Tetragonal LaCr12 from first principles

LaCr12 was modelled from LaFe12 (I4/mmm; itself a constructed crystal) by replacing Fe by Cr.

How was it computed?
r2SCAN: meta-GGA DFT, gave the structure
HSE06: hybrid DFT, at the r2SCAN geometry
PBEsol: plane-wave DFT, relaxed for itself
PET-OMat-S: machine-learned potential, relaxed for itself

Computing times, on virtual CPUs of a shared Intel Xeon server
Method | k-points | One run
r2SCAN | 7×7×7 | 3.9 min on 1 CPU
PBEsol | 7×7×7 | 2.5 min on 1 CPU
HSE06 | 7×7×7 | 2.8 min on 12 CPUs
PET-OMat-S | n/a | under 1 s on 1 CPU
PBEsol+DMFT (w2dynamics) | 8×8×8 | not given
One run is the wall time to compute the 13-atom cell from scratch, at fixed geometry with those k-points, plus any analysis of its bands, orbitals and charges, which differs between methods. DMFT's k-points and times are for primitive cells, which can have fewer atoms, and one run covers its bands and all the iterations of its loop.

The properties listed below are for a state with no moment on Cr. HSE06 tends to make a metal's bands too wide and its moments too large, so a GGA is often nearer to measurement. The density of states is a broadened average over interpolated bands, and can be 20% or more from the value at the Fermi level itself. A review of the runs doubts the formation energy and density of states from r2SCAN and HSE06, as a missing or small moment may come from starting with too little spin, or none.

Where are the atoms?
Tetragonal, I4/mmm (No. 139), with a = 8.689 Å, c = 4.578 Å
Cr 8f (1/4, 1/4, 1/4), 8i (0, 0.372, 0), 8j (0, 0.237, 1/2)
La 2a (0, 0, 0)

What does the calculation predict?
Property | r2SCAN | HSE06 | PBEsol | PET-OMat-S
Formation energy (eV/atom) | 0.561 | n/a | 0.281 | 0.263
Volume per atom (Å³) | 13.29 | n/a | 12.99 | 13.42
Bulk modulus (GPa) | n/a | n/a | n/a | 160
Density of states within 0.4 eV of E_F (states/eV per atom) | 1.02 | 0.62 | 1.19 | n/a

It has no band gap in r2SCAN, and the states at the Fermi level are mainly Cr d. It has none in HSE06 either. Dynamical mean-field theory (PBEsol+DMFT in w2dynamics; U = 4.5 eV and J = 0.7 eV on Cr d; no 4f states) describes the paramagnet at 600 K. Such results depend on U and J. The paramagnet is a Fermi liquid. It has a mass enhancement of 1.3 and no large unscreened d moment.

What is known of its stability?
At 0 K, PET-OMat-S finds no imaginary vibration at the zone centre. In r2SCAN it is unstable against its elements.